Relaxed point defects in Sr3Zr2O7 (I4/mmm)

Each is one defect in a periodic cell, named by the atoms that it adds and removes. Nearby atoms may have rearranged, and its site needn't be the most stable one. Unless it was free, the lattice is the bulk crystal's, which may come from another functional.

One Zr vacancy (O63Sr27Zr17), relaxed in r2SCAN:
107
Lattice="12.4151 0 0 0 12.4151 0 -18.6226 -18.6226 10.4788" pbc="T T T"
Sr 12.382 0.001 0
O 2.071 1.58 0.012
Sr 12.332 4.023 0.043
Sr 8.25 4.09 0.003
Sr 12.299 8.5 0.024
O 10.249 10.543 0.039
O 2.18 10.687 0.021
Sr 4.157 0.03 0.072
Sr 8.349 0.027 0.078
Sr 4.016 8.379 0.108
O 6.185 9.877 0.058
O 5.767 6.497 0.252
O 6.338 -0.035 1.74
O -2.186 4.145 1.733
O 8.298 6.304 1.704
O 2.267 4.114 1.763
O -0.011 -1.869 1.853
O -0.015 2.084 1.882
Zr -2.022 6.21 1.928
O 1.964 8.288 1.855
O 4.147 1.856 2.033
Zr 2.092 6.183 2.026
Zr -2.097 -2.088 2.148
Zr -2.105 2.101 2.089
Zr 2.082 2.063 2.066
Zr 6.2 2.056 2.086
O 6.082 4.144 2.147
O 0.069 5.932 2.109
O -1.815 8.277 2.058
Zr 6.22 -2.105 2.186
Zr 2.015 -2 2.16
O 4.116 -2.048 2.167
Zr 6.159 6.249 2.216
O -2.193 0.028 2.281
O 8.257 2.105 2.301
O -4.125 -2.149 2.391
O 6.139 -4.11 2.624
O 2.015 0.026 2.563
O 4.122 6.253 2.556
Sr -0.169 0.013 3.838
Sr -4.076 -4.373 3.923
Sr 4.039 4.095 3.889
Sr -4.059 4.204 3.932
O -2.208 -6.308 4.024
Sr 0.043 -4.168 3.955
Sr 3.879 -4.08 3.983
Sr -4.281 0.035 3.991
Sr 4.228 0.005 4
Sr 0.031 4.174 3.954
O 1.939 -6.163 4.135
O -1.84 2.365 4.115
O 2.031 2.522 4.108
O -5.643 -6.36 4.248
O 1.879 -2.384 4.206
O -1.67 -2.104 4.18
O -6.251 -1.571 4.219
O -6.304 1.797 4.17
O 0.105 0.442 6.23
O -4.143 -8.681 6.347
O -8.153 -8.332 6.325
O -7.918 -4.229 6.299
O -4.129 -3.868 6.328
O -0.083 -7.977 6.403
O -0.155 -4.581 6.357
O -8.788 0.052 6.35
Sr -10.218 -10.31 6.482
Sr -2.065 -10.183 6.489
Sr -10.553 -6.189 6.543
Sr -2.011 -6.239 6.509
Sr -6.199 -2.335 6.53
Sr -2.209 -2.206 6.518
Sr -6.26 -10.131 6.568
Sr -6.315 -6.239 6.553
O -3.347 0.039 6.556
Sr -10.73 -1.622 6.778
O -12.815 -11.776 7.578
O -6.1 -12.454 7.735
O -4.145 -6.269 7.937
O -12.291 -10.515 8.037
O -10.37 -3.781 8.156
O -12.858 -2.166 8.178
O -8.653 -6.22 8.306
Zr -8.335 -4.141 8.331
Zr -8.22 -12.452 8.376
Zr -4.242 -12.414 8.358
O -8.1 -10.354 8.424
O -10.396 -8.621 8.365
Zr -8.363 -8.274 8.434
Zr -4.152 -8.252 8.409
Zr -4.133 -4.24 8.433
Zr -12.461 -4.088 8.386
O -7.897 -14.534 8.478
O -14.469 -8.38 8.464
Zr -12.41 -8.224 8.471
O -6.243 -8.14 8.55
O -14.497 -4.498 8.533
O -4.089 -14.517 8.569
O -6.21 -4.386 8.566
O -4.266 -10.36 8.654
O -10.13 -12.716 8.838
O -12.175 -6.281 8.791
Sr -10.833 -10.793 10.176
O -8.5 -16.726 10.448
Sr -14.236 -14.238 10.403
O -16.053 -12.397 10.377
O -7.625 -12.331 10.388
O -12.235 -16.309 10.476

F in place of one O atom (FO62Sr27Zr18, charge +1), loosely relaxed in r2SCAN:
108
Lattice="12.4151 0 0 0 12.4151 0 6.2075 6.2075 10.4788" pbc="T T T"
Sr 4.162 0.006 0.001
O 10.291 2.44 -0.001
Sr 4.067 4.078 0.003
Sr 8.245 4.116 0.001
Sr 12.397 4.136 0
O 2.498 6.278 -0.001
Sr 4.046 8.388 0
O 1.733 10.367 0
O 10.906 10.353 -0.001
O 6.236 10.865 -0.001
O 6.123 4.17 1.778
O 8.227 6.205 1.753
O 12.429 6.182 1.822
O 10.345 8.241 1.774
O 6.137 8.267 1.779
O 8.302 10.299 1.82
O 4.126 10.469 1.81
O 10.401 12.419 1.834
O 2.211 4.135 1.93
O 12.411 2.2 1.961
Zr 10.332 6.161 2.04
Zr 10.392 10.324 2.034
Zr 6.219 10.379 2.039
Zr 2.064 2.051 2.077
Zr 6.205 2.057 2.126
O 8.273 2.098 2.055
Zr 10.339 2.104 2.099
Zr 2.109 6.203 2.1
O 2.135 8.278 2.066
Zr 2.033 10.346 2.123
O 4.139 1.897 2.189
Zr 6.177 6.21 2.191
O 1.87 12.412 2.19
O 10.318 4.138 2.543
O 12.419 10.252 2.54
O 6.304 12.426 2.491
O 4.147 6.206 2.588
Sr 4.079 3.978 3.948
Sr 12.534 4.112 3.948
Sr 12.375 8.112 3.942
Sr 8.331 8.313 3.905
Sr 4.158 8.422 3.938
Sr 4.1 12.32 3.936
Sr 8.427 12.369 3.939
Sr 12.35 12.485 3.926
Sr 8.186 4.142 3.967
O 6.607 6.202 4.14
O 10.334 6.557 4.111
O 6.117 10.055 4.097
O 10.034 10.38 4.105
O 6.212 2.518 4.168
O 14.073 6.136 4.156
O 2.517 10.335 4.167
O 10.383 14.082 4.157
O 14.412 14.671 4.153
O 8.728 4.128 6.312
O 4.175 7.87 6.32
O 8.198 8.463 6.323
O 12.424 8.727 6.309
O 7.865 12.347 6.321
O 12.814 12.406 6.336
O 12.322 3.852 6.379
O 3.823 4.17 6.372
O 4.124 12.773 6.366
Sr 10.307 6.117 6.543
Sr 14.63 6.162 6.54
Sr 10.284 10.184 6.525
Sr 6.325 10.321 6.529
Sr 14.396 10.35 6.511
Sr 6.171 14.321 6.536
Sr 10.367 14.626 6.54
Sr 6.147 6.275 6.551
Sr 14.531 14.52 6.574
O 16.524 10.345 7.932
O 10.356 12.411 7.888
O 6.21 16.459 7.937
O 12.511 6.217 7.989
O 8.075 6.203 8.29
O 10.347 8.108 8.286
Zr 12.385 12.42 8.285
Zr 8.271 8.258 8.398
Zr 12.413 8.264 8.351
O 14.48 8.305 8.423
Zr 16.546 8.312 8.379
Zr 8.316 12.411 8.376
Zr 16.539 12.368 8.435
O 8.345 14.486 8.413
Zr 16.6 16.532 8.443
Zr 8.239 16.553 8.354
Zr 12.426 16.586 8.439
O 6.202 8.411 8.516
O 8.421 10.342 8.545
O 16.612 6.211 8.642
O 12.33 10.378 8.694
O 6.221 12.388 8.654
O 14.435 12.413 8.724
O 16.552 14.449 8.7
O 12.341 14.475 8.701
O 14.511 16.508 8.656
O 10.333 16.679 8.667
Sr 14.463 6.244 10.478
Sr 18.608 6.229 10.477
O 12.36 7.956 10.478
O 8.458 8.136 10.477
O 16.554 11.861 10.477
F 11.776 12.434 10.477
Sr 6.206 14.457 10.476
Sr 14.495 14.479 10.476

La in place of one Sr atom (LaO63Sr26Zr18, charge +1), loosely relaxed in r2SCAN:
108
Lattice="12.4151 0 0 0 12.4151 0 6.2075 6.2075 10.4788" pbc="T T T"
O 12.415 2.254 1.667
O 6.22 4.139 1.807
O 2.029 8.276 1.779
O 10.388 8.282 1.796
O 4.108 10.403 1.778
O 8.312 10.429 1.777
O 6.2 12.384 1.815
O 1.822 12.428 1.911
O 10.607 12.431 1.889
O 4.149 6.268 2.045
O 8.274 6.274 1.954
Zr 6.208 10.313 2.019
Zr 2.08 2.095 2.085
Zr 6.201 2.051 2.081
Zr 10.335 2.095 2.077
O 12.418 6.044 2.132
Zr 2.079 6.186 2.098
Zr 6.213 6.245 2.11
Zr 10.344 6.189 2.098
Zr 2.027 10.334 2.073
Zr 10.39 10.34 2.075
O 8.274 1.864 2.222
O 4.127 1.884 2.303
O 2.214 4.138 2.387
O 10.187 4.14 2.387
O 6.223 8.287 2.526
O 12.418 10.241 2.568
Sr 12.416 3.977 3.937
Sr 12.417 8.113 3.932
Sr 4.034 8.274 3.946
Sr 4.171 12.279 3.928
Sr 8.244 12.299 3.927
Sr 12.409 12.487 3.934
Sr 4.293 4.113 3.954
Sr 8.129 4.096 3.962
Sr 8.382 8.279 3.955
O 6.233 5.786 4.146
O 2.477 10.332 4.112
O 9.942 10.346 4.116
O 6.21 10.687 4.113
O 10.691 14.352 4.127
O 14.096 14.362 4.131
O 10.309 6.58 4.152
O 14.504 6.585 4.153
O 6.219 14.735 4.155
O 4.483 8.142 6.34
O 7.882 8.147 6.33
O 12.437 8.528 6.313
O 12.453 11.99 6.321
O 4.097 12.79 6.317
O 8.292 12.803 6.313
O 8.684 4.124 6.355
O 16.151 4.136 6.354
O 12.416 4.479 6.357
Sr 10.376 6.079 6.543
Sr 14.449 6.093 6.541
Sr 6.204 6.275 6.534
Sr 6.204 10.182 6.531
Sr 10.502 10.322 6.511
Sr 14.346 10.302 6.505
Sr 6.208 14.323 6.537
Sr 10.243 14.481 6.519
Sr 14.583 14.485 6.511
O 12.426 14.493 7.945
O 6.21 16.446 7.907
O 8.403 10.345 8.066
O 16.399 10.347 8.087
O 10.335 8.112 8.157
O 14.482 8.064 8.249
O 6.209 12.265 8.335
Zr 8.287 8.302 8.374
Zr 12.41 8.258 8.386
Zr 16.542 8.302 8.392
Zr 8.286 12.392 8.365
Zr 16.55 12.397 8.371
O 10.357 12.453 8.413
Zr 12.421 12.45 8.356
Zr 8.237 16.542 8.395
Zr 16.596 16.547 8.397
O 14.481 12.483 8.517
Zr 12.415 16.52 8.451
O 8.038 6.22 8.554
O 16.814 6.222 8.576
O 12.399 6.177 8.651
O 12.441 10.345 8.66
O 8.249 14.484 8.688
O 16.589 14.49 8.673
O 10.317 16.61 8.688
O 14.518 16.639 8.691
O 6.206 8.453 8.8
La 6.212 6.223 10.47
Sr 10.401 6.321 10.473
Sr 14.438 6.299 10.474
O 12.269 8.261 10.473
O 8.64 8.478 10.469
O 16.209 8.506 10.473
Sr 6.219 10.428 10.469
Sr 10.429 10.424 10.469
Sr 14.471 10.473 10.471
O 8.269 12.075 10.471
O 16.616 12.078 10.474
O 12.366 12.752 10.473
Sr 6.205 14.532 10.471
Sr 10.329 14.465 10.473
Sr 14.493 14.454 10.476
O 12.422 15.984 10.474
O 7.704 16.677 10.473
O 17.126 16.665 10.475

La in place of one Sr atom (LaO63Sr26Zr18, charge +1), relaxed in HSE06:
108
Lattice="12.4151 0 0 0 12.4151 0 6.2075 6.2075 10.4788" pbc="T T T"
O 12.414 2.237 1.672
O 6.221 4.137 1.812
O 2.033 8.28 1.791
O 10.384 8.283 1.801
O 4.11 10.404 1.787
O 8.309 10.422 1.787
O 6.202 12.386 1.824
O 1.829 12.428 1.908
O 10.599 12.429 1.885
O 4.149 6.264 2.047
O 8.273 6.273 1.964
Zr 6.207 10.317 2.021
Zr 2.08 2.093 2.084
Zr 6.202 2.051 2.075
Zr 10.336 2.093 2.073
O 12.417 6.059 2.121
Zr 2.081 6.185 2.095
Zr 6.211 6.243 2.105
Zr 10.342 6.189 2.096
Zr 2.031 10.338 2.071
Zr 10.387 10.34 2.071
O 8.275 1.876 2.214
O 4.127 1.896 2.296
O 2.207 4.137 2.377
O 10.196 4.139 2.376
O 6.218 8.287 2.512
O 12.417 10.252 2.552
Sr 12.418 3.972 3.934
Sr 12.419 8.113 3.928
Sr 4.03 8.274 3.947
Sr 4.172 12.279 3.929
Sr 8.242 12.297 3.927
Sr 12.411 12.499 3.933
Sr 4.295 4.113 3.95
Sr 8.124 4.1 3.956
Sr 8.381 8.276 3.954
O 6.229 5.795 4.134
O 10.312 6.57 4.139
O 14.503 6.574 4.139
O 2.465 10.334 4.103
O 9.953 10.345 4.107
O 6.209 10.679 4.103
O 10.676 14.347 4.115
O 14.109 14.36 4.121
O 6.222 14.719 4.14
O 7.899 8.148 6.344
O 12.438 8.511 6.324
O 12.447 12.003 6.333
O 4.098 12.778 6.329
O 8.292 12.789 6.324
O 8.675 4.124 6.363
O 16.161 4.135 6.36
O 12.415 4.47 6.363
O 4.468 8.139 6.352
Sr 10.378 6.074 6.541
Sr 14.449 6.086 6.54
Sr 6.205 6.287 6.535
Sr 6.204 10.178 6.532
Sr 10.505 10.323 6.519
Sr 14.337 10.307 6.511
Sr 6.208 14.322 6.536
Sr 10.237 14.479 6.519
Sr 14.585 14.486 6.512
O 6.21 16.455 7.92
O 12.421 14.494 7.958
O 8.397 10.344 8.082
O 16.406 10.346 8.096
O 10.336 8.119 8.166
O 14.484 8.077 8.256
O 6.209 12.277 8.346
Zr 8.287 8.3 8.381
Zr 12.412 8.259 8.39
Zr 16.544 8.299 8.395
Zr 8.287 12.393 8.367
Zr 16.549 12.397 8.372
O 10.357 12.451 8.414
Zr 12.421 12.451 8.361
Zr 8.239 16.545 8.396
Zr 12.415 16.525 8.446
Zr 16.594 16.547 8.395
O 14.482 12.483 8.506
O 8.044 6.22 8.56
O 12.402 6.179 8.642
O 16.807 6.221 8.581
O 12.44 10.345 8.655
O 8.252 14.487 8.676
O 16.587 14.491 8.667
O 10.319 16.608 8.679
O 14.516 16.634 8.682
O 6.206 8.436 8.798
La 6.211 6.207 10.472
Sr 10.401 6.322 10.474
Sr 14.444 6.293 10.474
O 12.279 8.261 10.472
O 8.626 8.468 10.472
O 16.225 8.497 10.473
Sr 6.219 10.417 10.472
Sr 10.425 10.421 10.473
Sr 14.471 10.469 10.473
O 8.265 12.09 10.47
O 16.612 12.089 10.474
O 12.372 12.739 10.472
Sr 6.208 14.548 10.471
Sr 10.342 14.468 10.475
Sr 14.482 14.461 10.474
O 12.421 16.018 10.473
O 7.719 16.685 10.473
O 17.113 16.675 10.473

La in place of one Sr atom (LaO63Sr26Zr18, atomic moments summing to 0.6 μB), relaxed in HSE06:
108
Lattice="12.4151 0 0 0 12.4151 0 6.2075 6.2075 10.4788" pbc="T T T"
O 5.981 2.064 -0.001
O 2.424 2.258 0
O 10.059 2.325 -0.001
O 12.417 2.2 1.67
O 6.23 4.143 1.813
O 2.013 8.281 1.806
O 10.414 8.283 1.807
O 4.109 10.381 1.796
O 8.312 10.39 1.79
O 6.206 12.388 1.83
O 1.872 12.428 1.918
O 10.551 12.43 1.88
O 4.148 6.262 2.038
O 8.276 6.285 1.996
Zr 6.209 10.312 2.022
Zr 2.081 2.092 2.088
Zr 6.197 2.051 2.069
Zr 10.337 2.097 2.068
O 12.417 6.056 2.13
Zr 2.079 6.183 2.089
Zr 6.213 6.242 2.102
Zr 10.344 6.191 2.096
Zr 2.029 10.339 2.075
Zr 10.393 10.338 2.076
O 8.273 1.907 2.178
O 4.125 1.927 2.34
O 2.188 4.137 2.374
O 10.216 4.142 2.383
O 6.209 8.286 2.519
O 12.418 10.283 2.565
Sr 12.418 3.985 3.939
Sr 4.289 4.115 3.95
Sr 8.128 4.1 3.949
Sr 12.426 8.116 3.922
Sr 4.023 8.272 3.942
Sr 4.169 12.283 3.931
Sr 8.243 12.312 3.922
Sr 12.407 12.509 3.933
Sr 8.382 8.283 3.95
O 6.221 5.793 4.141
O 10.319 6.575 4.146
O 14.504 6.563 4.144
O 2.466 10.325 4.112
O 9.953 10.342 4.112
O 6.211 10.684 4.109
O 10.657 14.343 4.12
O 14.093 14.37 4.131
O 6.253 14.706 4.144
O 4.447 8.121 6.344
O 7.888 8.146 6.333
O 12.464 8.479 6.317
O 12.432 11.997 6.315
O 4.108 12.786 6.312
O 8.296 12.773 6.314
O 8.673 4.127 6.35
O 16.16 4.145 6.351
O 12.422 4.491 6.352
Sr 10.378 6.085 6.545
Sr 14.449 6.114 6.549
Sr 6.198 6.298 6.535
Sr 6.21 10.19 6.546
Sr 10.499 10.32 6.535
Sr 14.332 10.303 6.533
Sr 10.227 14.482 6.535
Sr 14.59 14.495 6.528
Sr 6.217 14.327 6.557
O 12.412 14.495 7.943
O 6.21 16.502 7.911
O 10.332 8.157 8.133
O 8.381 10.344 8.097
O 16.436 10.35 8.087
O 14.482 8.141 8.297
O 6.209 12.28 8.343
Zr 8.288 8.297 8.376
Zr 12.405 8.259 8.396
Zr 16.546 8.302 8.395
Zr 8.286 12.392 8.369
Zr 16.551 12.401 8.361
O 10.354 12.463 8.432
Zr 12.42 12.451 8.351
Zr 8.239 16.548 8.388
Zr 12.416 16.521 8.436
Zr 16.598 16.547 8.387
O 14.485 12.492 8.48
O 8.104 6.219 8.567
O 12.414 6.182 8.644
O 16.736 6.221 8.605
O 12.437 10.352 8.649
O 8.225 14.492 8.659
O 16.622 14.495 8.657
O 10.319 16.58 8.671
O 14.517 16.584 8.675
O 6.209 8.394 8.801
Sr 10.429 10.402 10.448
Sr 14.477 10.457 10.445
Sr 10.351 14.465 10.45
La 6.208 6.213 10.459
Sr 10.39 6.302 10.452
Sr 14.478 6.253 10.451
Sr 6.207 10.407 10.456
O 8.245 12.103 10.476
O 16.599 12.092 10.477
O 12.396 12.752 10.476
Sr 6.211 14.531 10.456
Sr 14.486 14.464 10.452
O 12.42 16.034 10.476
O 7.714 16.69 10.477
O 17.114 16.679 10.477

Na in place of one Sr atom (NaO63Sr26Zr18, charge -1), loosely relaxed in r2SCAN:
108
Lattice="12.4151 0 0 0 12.4151 0 6.2075 6.2075 10.4788" pbc="T T T"
O 4.152 2.181 1.808
O 10.231 4.152 1.806
O 2.172 8.268 1.813
O 8.265 10.224 1.815
O 12.452 10.279 1.848
O 12.376 2.155 1.877
O 10.245 12.378 1.869
O 2.153 12.454 1.861
Zr 10.298 2.038 2.022
Zr 2.039 2.116 2.022
O 8.276 6.402 2.027
O 6.01 8.276 2.026
Zr 10.375 10.303 2.028
Zr 2.114 10.377 2.029
Zr 6.239 2.069 2.116
O 6.396 4.139 2.102
O 4.139 6.018 2.1
Zr 2.072 6.178 2.121
Zr 6.206 6.208 2.078
Zr 10.346 6.24 2.108
O 12.416 6.193 2.055
Zr 6.178 10.343 2.111
O 6.219 12.414 2.054
O 8.267 2.027 2.549
O 2.022 4.147 2.544
O 10.398 8.269 2.543
O 4.146 10.39 2.546
Sr 4.213 4.096 3.933
Sr 12.271 4.067 3.933
Sr 8.312 4.219 3.938
Sr 4.119 8.181 3.932
Sr 8.186 8.296 3.934
Sr 12.556 8.351 3.933
Sr 8.347 12.27 3.93
Sr 12.416 12.421 3.867
Sr 4.068 12.554 3.932
O 14.175 10.326 4.107
O 10.333 10.652 4.111
O 14.528 14.188 4.105
O 10.64 14.515 4.109
O 10.308 5.775 4.155
O 6.247 6.254 4.161
O 14.502 6.655 4.166
O 6.638 10.306 4.158
O 5.761 14.5 4.162
O 12.84 4.096 6.311
O 11.975 8.289 6.305
O 4.099 11.985 6.311
O 12.455 12.467 6.302
O 8.299 12.856 6.303
O 7.97 4.112 6.358
O 4.126 4.443 6.352
O 8.327 7.985 6.359
O 4.432 8.31 6.355
Sr 14.553 6.056 6.535
Sr 10.277 6.352 6.53
Sr 6.06 10.276 6.535
Sr 10.422 10.296 6.53
Sr 14.517 10.431 6.528
Sr 10.327 14.388 6.531
Sr 14.384 14.501 6.529
Sr 6.356 14.551 6.532
Sr 6.207 6.214 6.597
O 14.477 8.234 7.914
O 8.226 10.353 7.925
O 16.605 14.476 7.915
O 10.354 16.605 7.921
O 12.437 6.206 8.406
Zr 16.507 8.247 8.441
Zr 8.247 8.322 8.442
Zr 12.447 8.277 8.353
O 12.598 10.345 8.361
O 10.346 12.224 8.362
O 6.209 12.407 8.407
Zr 8.28 12.385 8.35
Zr 12.414 12.414 8.386
Zr 16.555 12.446 8.36
O 14.485 12.601 8.438
O 12.218 14.482 8.442
Zr 12.385 16.549 8.36
Zr 16.579 16.507 8.433
Zr 8.322 16.58 8.435
O 8.337 6.243 8.608
O 16.467 6.17 8.6
O 6.17 8.338 8.595
O 6.242 16.499 8.618
O 10.358 8.374 8.66
O 16.453 10.357 8.661
O 8.379 14.475 8.655
O 14.474 16.436 8.652
Na 6.251 18.553 10.403
Sr 10.353 6.243 10.473
O 12.778 8.276 10.473
O 15.974 8.259 10.471
O 8.255 8.854 10.472
Sr 14.467 10.339 10.47
Sr 10.342 10.365 10.473
Sr 18.592 10.363 10.469
O 8.278 12.06 10.475
O 12.369 12.354 10.472
O 16.594 12.789 10.472
Sr 6.243 14.481 10.471
Sr 10.366 14.502 10.475
Sr 14.5 14.471 10.472
O 16.567 15.988 10.471
O 8.843 16.573 10.472
O 12.047 16.597 10.474
Sr 14.47 18.589 10.47

Na in place of one Sr atom (NaO63Sr26Zr18, atomic moments summing to 0.9 μB), loosely relaxed in r2SCAN:
108
Lattice="12.4151 0 0 0 12.4151 0 6.2075 6.2075 10.4788" pbc="T T T"
O 4.149 2.184 1.799
O 10.229 4.151 1.803
O 2.176 8.268 1.808
O 8.266 10.225 1.812
O 12.38 2.157 1.887
O 12.449 10.276 1.854
O 10.245 12.381 1.874
O 2.151 12.451 1.868
Zr 10.299 2.043 2.027
Zr 2.043 2.113 2.039
O 8.277 6.403 2.018
O 6.007 8.276 2.018
Zr 10.371 10.301 2.031
Zr 2.115 10.373 2.035
O 6.22 12.416 2.048
Zr 6.241 2.071 2.111
O 6.397 4.139 2.103
O 4.138 6.015 2.103
Zr 2.071 6.177 2.116
Zr 6.207 6.206 2.077
Zr 10.346 6.242 2.103
O 12.416 6.194 2.051
Zr 6.176 10.343 2.108
O 2.024 4.145 2.548
O 10.397 8.272 2.548
O 4.144 10.391 2.549
O 8.271 2.028 2.556
Sr 4.223 4.091 3.931
Sr 12.275 4.085 3.932
Sr 8.301 4.234 3.933
Sr 4.121 8.177 3.925
Sr 8.175 8.283 3.928
Sr 12.559 8.337 3.938
Sr 8.339 12.268 3.934
Sr 12.419 12.418 3.872
Sr 4.075 12.554 3.938
O 10.308 5.778 4.15
O 14.164 10.326 4.107
O 10.337 10.658 4.109
O 14.53 14.186 4.11
O 10.647 14.516 4.108
O 6.244 6.265 4.16
O 14.506 6.651 4.161
O 6.637 10.304 4.153
O 5.765 14.493 4.155
O 12.843 4.092 6.313
O 11.964 8.29 6.309
O 4.099 11.976 6.316
O 12.458 12.472 6.304
O 8.296 12.858 6.305
O 7.963 4.111 6.356
O 4.12 4.459 6.352
O 8.329 7.98 6.357
O 4.448 8.312 6.357
Sr 14.536 6.063 6.534
Sr 10.285 6.342 6.528
Sr 6.069 10.293 6.532
Sr 10.425 10.309 6.537
Sr 14.509 10.438 6.53
Sr 10.338 14.378 6.539
Sr 6.346 14.545 6.528
Sr 14.382 14.488 6.533
Sr 6.214 6.2 6.592
O 14.479 8.235 7.91
O 8.227 10.35 7.926
O 16.603 14.478 7.912
O 10.352 16.599 7.919
O 12.43 6.206 8.414
Zr 16.504 8.248 8.436
Zr 8.252 8.32 8.431
Zr 12.449 8.277 8.353
O 12.6 10.344 8.36
O 10.346 12.224 8.364
O 6.21 12.408 8.411
Zr 8.28 12.384 8.351
Zr 12.414 12.412 8.388
Zr 16.554 12.45 8.362
O 14.485 12.602 8.446
O 12.219 14.483 8.447
Zr 12.384 16.55 8.361
Zr 16.579 16.507 8.424
Zr 8.322 16.577 8.426
O 8.343 6.241 8.604
O 16.467 6.172 8.596
O 6.173 8.343 8.587
O 6.241 16.492 8.616
O 10.356 8.381 8.668
O 16.448 10.356 8.666
O 8.381 14.476 8.653
O 14.475 16.436 8.652
Na 6.251 18.548 10.407
Sr 10.366 6.245 10.473
O 12.783 8.28 10.472
O 15.99 8.255 10.472
O 8.245 8.83 10.474
Sr 10.355 10.379 10.473
Sr 14.46 10.355 10.473
Sr 18.582 10.385 10.47
O 8.28 12.055 10.473
O 12.367 12.35 10.472
O 16.596 12.795 10.471
Sr 6.252 14.471 10.472
Sr 10.367 14.494 10.473
Sr 14.492 14.465 10.473
O 16.572 16.003 10.47
O 8.824 16.576 10.472
O 12.043 16.593 10.473
Sr 14.456 18.576 10.468

Na in place of one Sr atom (NaO63Sr26Zr18, charge +1), loosely relaxed in r2SCAN:
108
Lattice="12.4151 0 0 0 12.4151 0 6.2075 6.2075 10.4788" pbc="T T T"
O 2.504 10.339 0.032
O 5.721 10.304 0.043
O 11.691 10.634 0.641
O 8.284 10.445 1.59
O 10.367 4.116 1.804
O 2.156 8.269 1.848
O 10.292 8.324 1.821
O 4.134 6.075 1.851
O 12.381 6.342 1.88
O 2.298 12.425 1.909
O 6.085 12.437 1.911
O 12.404 1.963 1.962
Zr 2.038 6.175 2.037
Zr 10.309 6.213 2.024
O 6.21 8.276 2.006
O 12.389 10.411 1.977
O 8.261 2.018 2.137
Zr 10.349 2.001 2.078
Zr 2.047 2.098 2.076
Zr 6.191 2.128 2.095
O 4.127 2.323 2.055
Zr 6.226 6.188 2.1
Zr 2.222 10.361 2.092
Zr 6.182 10.356 2.096
Zr 10.203 10.367 2.211
O 6.338 4.15 2.336
O 8.264 6.261 2.416
O 1.914 4.138 2.46
O 10.261 12.393 2.586
O 4.168 10.319 2.67
Sr 8.422 4.117 3.92
Sr 4.151 4.233 3.882
Sr 4.107 8.087 3.943
Sr 12.399 8.225 3.901
Sr 12.507 12.446 3.901
Sr 4.149 12.632 3.925
Sr 12.272 4.162 3.958
Sr 8.231 8.286 3.976
Sr 8.097 12.527 3.971
O 10.386 2.464 4.14
O 10.521 6.052 4.109
O 14.547 6.456 4.118
O 13.965 10.317 4.07
O 6.739 10.385 4.104
O 14.442 14.131 4.142
O 5.849 6.285 4.19
O 10.25 9.948 4.157
O 6.14 14.256 4.171
O 3.941 3.756 6.292
O 8.064 4.125 6.347
O 8.274 7.853 6.316
O 12.332 7.94 6.296
O 4.145 8.67 6.297
O 4.301 12.252 6.333
O 12.041 12.601 6.292
O 12.796 4.17 6.401
O 8.337 12.776 6.358
Sr 14.311 6.245 6.528
Sr 10.331 6.274 6.549
Sr 14.618 10.326 6.494
Sr 6.057 10.363 6.499
Sr 10.376 10.449 6.541
Sr 10.287 14.436 6.534
Sr 14.354 14.517 6.501
Sr 6.377 6.183 6.573
Sr 6.299 14.463 6.579
O 16.567 6.176 7.942
O 8.199 10.358 7.922
O 14.464 12.457 8.018
O 12.51 10.353 8.063
O 10.357 16.515 8.066
Zr 16.528 16.541 8.197
O 14.467 8.21 8.294
Zr 12.395 8.317 8.333
Zr 16.552 8.217 8.362
O 6.195 8.32 8.436
Zr 8.264 8.313 8.357
O 10.335 8.47 8.415
Zr 8.256 12.381 8.416
Zr 12.426 12.403 8.352
Zr 16.503 12.415 8.415
O 6.162 16.477 8.41
Zr 8.287 16.563 8.446
O 6.167 12.485 8.549
O 12.48 14.485 8.545
Zr 12.397 16.561 8.457
O 8.36 6.219 8.604
O 12.322 6.223 8.619
O 16.514 10.332 8.64
O 10.343 12.329 8.626
O 8.288 14.466 8.682
O 16.5 14.526 8.714
O 14.547 16.674 8.866
Sr 10.319 6.204 10.44
Na 6.491 6.479 10.448
Sr 6.207 14.466 10.433
Sr 10.331 14.472 10.44
Sr 14.261 6.371 10.462
O 16.346 7.967 10.459
O 12.502 8.498 10.462
O 8.29 8.634 10.457
Sr 10.319 10.349 10.47
Sr 14.573 10.273 10.468
Sr 18.595 10.28 10.46
O 8.205 11.93 10.464
O 12.699 12.223 10.469
O 16.085 12.4 10.467
Sr 14.443 14.414 10.461

One interstitial O atom (O36Sr15Zr10), relaxed in r2SCAN with the lattice free:
61
Lattice="8.2817 4.1515 0.0115 4.1329 -8.2871 0.0145 18.603 -6.1946 -10.4092" pbc="T T T"
Sr 22.782 -10.424 -10.364
O 20.905 -8.644 -10.381
O 28.939 -7.788 -10.38
Sr 22.767 -6.284 -10.395
Sr 18.626 -6.217 -10.393
Sr 26.901 -6.207 -10.377
O 24.299 -4.184 -10.364
O 16.535 -6.183 -8.732
O 18.561 -8.288 -8.551
O 20.719 -6.214 -8.601
O 24.797 -6.225 -8.609
O 26.872 -8.285 -8.471
O 18.629 -4.132 -8.518
Zr 20.687 -12.434 -8.358
Zr 24.783 -8.274 -8.358
Zr 24.764 -4.122 -8.373
Zr 20.653 -8.327 -8.296
Zr 20.736 -4.139 -8.331
O 20.682 -2.061 -8.204
O 22.721 -8.305 -8.127
O 20.668 -10.363 -7.96
O 22.75 -4.126 -7.917
Sr 18.574 -10.542 -6.485
Sr 22.707 -6.327 -6.477
Sr 14.42 -6.07 -6.484
Sr 18.72 -6.111 -6.475
Sr 18.719 -2.138 -6.511
O 20.513 -7.973 -6.256
O 16.48 -4.383 -6.296
O 20.406 -4.188 -6.269
O 12.505 -3.992 -6.314
O 16.607 -8.993 -6.233
O 16.591 -7.513 -6.193
O 10.633 -6.154 -4.067
O 18.911 -6.033 -4.092
O 14.184 -5.919 -4.059
O 14.349 -2.429 -4.095
O 10.326 -2.348 -4.075
Sr 12.27 -8.225 -3.876
Sr 16.39 -4.2 -3.871
Sr 12.381 -4.126 -3.894
Sr 8.284 -3.981 -3.884
Sr 12.404 -0.123 -3.823
O 8.278 -6.157 -2.379
O 10.278 -0.007 -2.407
O 6.16 -4.171 -2.332
O 12.381 2.035 -2.336
Zr 6.24 -6.241 -2.068
Zr 6.17 -2.089 -2.104
Zr 10.306 -6.202 -2.008
Zr 10.326 -2.058 -2.009
Zr 10.305 2.04 -2.04
O 12.425 -2.031 -1.886
O 6.166 -0.007 -1.934
O 8.254 -2.156 -1.829
O 14.544 -4.163 -1.687
O 10.386 -4.13 -1.744
O 12.381 -6.247 -1.634
O 6.49 -5.952 0.016
Sr 8.301 -4.125 0.013
O 5.914 -2.299 -0.024
